Relaxed crystal structures

NdZr2Mn6Si6 (I4/mmm), relaxed in r2SCAN:
{"group": "I4/mmm", "cell": {"a": 3.794, "c": 31.611}, "sites": [["Nd", "2a", 0, 0, 0], ["Zr", "4e", 0, 0, 0.3315], ["Mn", "4d", 0, 0.5, 0.25], ["Mn", "8g", 0, 0.5, 0.0874], ["Si", "4e", 0, 0, 0.1315], ["Si", "4e", 0, 0, 0.2054], ["Si", "4e", 0, 0, 0.4576]]}

Mn3Ru2RhSi3 (Amm2), relaxed in r2SCAN:
{"group": "Amm2", "cell": {"a": 3.279, "b": 11.384, "c": 6.564}, "sites": [["Mn", "2b", 0.5, 0, 0.601], ["Mn", "4e", 0.5, 0.2996, 0.6944], ["Rh", "2a", 0, 0, 0.2598], ["Ru", "4d", 0, 0.1317, 0.8653], ["Si", "2b", 0.5, 0, -0.0029], ["Si", "4d", 0, 0.3338, -0.0033]]}

MnFeSi (Pnma), relaxed in r2SCAN:
{"group": "Pnma", "cell": {"a": 6.157, "b": 3.162, "c": 7.586}, "sites": [["Fe", "4c", 0.052, 0.25, 0.1798], ["Mn", "4c", 0.1345, 0.25, 0.5773], ["Si", "4c", 0.7445, 0.25, 0.6271]]}
